Relaxed structures: CaAu5Ga

In CaAu5Ga, a fraction x of the Ga atoms was replaced by Al. Every composition used one cell of 14 atoms with 2 of these sites, and the atoms and the lattice relaxed.

CaAu5Ga (I-4m2), relaxed in r2SCAN (VASP):
{"group": "I-4m2", "cell": {"a": 7.133, "c": 5.272}, "sites": [["Au", "2c", 0, 0.5, 0.25], ["Au", "8g", 0.1966, 0.1966, 0.5], ["Ca", "2a", 0, 0, 0], ["Ga", "2d", 0, 0.5, 0.75]]}

CaAu5Ga (I-4m2), relaxed in PBEsol (VASP):
{"group": "I-4m2", "cell": {"a": 7.059, "c": 5.237}, "sites": [["Au", "2c", 0, 0.5, 0.25], ["Au", "8g", 0.1969, 0.1969, 0.5], ["Ca", "2a", 0, 0, 0], ["Ga", "2d", 0, 0.5, 0.75]]}

CaAu5Al (I-4m2), relaxed in r2SCAN (VASP):
{"group": "I-4m2", "cell": {"a": 7.083, "c": 5.286}, "sites": [["Al", "2d", 0, 0.5, 0.75], ["Au", "2c", 0, 0.5, 0.25], ["Au", "8g", 0.1981, 0.1981, 0.5], ["Ca", "2a", 0, 0, 0]]}

CaAu5Al (I-4m2), relaxed in PBEsol (VASP):
{"group": "I-4m2", "cell": {"a": 7.021, "c": 5.248}, "sites": [["Al", "2d", 0, 0.5, 0.75], ["Au", "2c", 0, 0.5, 0.25], ["Au", "8g", 0.1982, 0.1982, 0.5], ["Ca", "2a", 0, 0, 0]]}
